Relaxed surfaces of B6Ti12N6S6Na (P-62m)

Miller indices refer to the conventional cell with roughly a = 5.3 Å, c = 15.7 Å. A slab's termination, or an adsorbate's site, needn't be the most stable one. Unless it was free, the lattice is the bulk crystal's, which may come from another functional.

A (0001) slab (6 B, 6 N, 1 Na, 6 S and 12 Ti atoms), relaxed in r2SCAN with the first 12 atoms held:
31
Lattice="5.3663 0 0 -2.6832 4.6474 0 0 0 28.0865" pbc="T T F"
N 0 0 12.312
N 2.683 1.549 12.311
N 0 3.098 12.311
Ti 1.789 0 13.545
Ti -0.895 1.55 13.545
Ti 1.789 3.098 13.545
B 0 0 15.158
B 3.578 0 15.158
B 0.894 1.549 15.158
B 2.683 1.549 15.158
B -1.789 3.098 15.158
B 0 3.098 15.158
Na 0 0 7.694
S 1.812 0 9.642
S -0.906 1.569 9.642
S 1.777 3.078 9.642
Ti 3.581 0 11.23
Ti 0.893 1.546 11.23
Ti -1.79 3.101 11.23
Ti 1.789 0 16.763
Ti -0.894 1.549 16.763
Ti 1.789 3.098 16.763
N 0 0 18.007
N 2.683 1.549 18.007
N 0 3.098 18.007
Ti 3.578 0 19.123
Ti 0.894 1.549 19.123
Ti -1.789 3.098 19.123
S 1.789 0 20.687
S -0.894 1.549 20.687
S 1.789 3.098 20.687
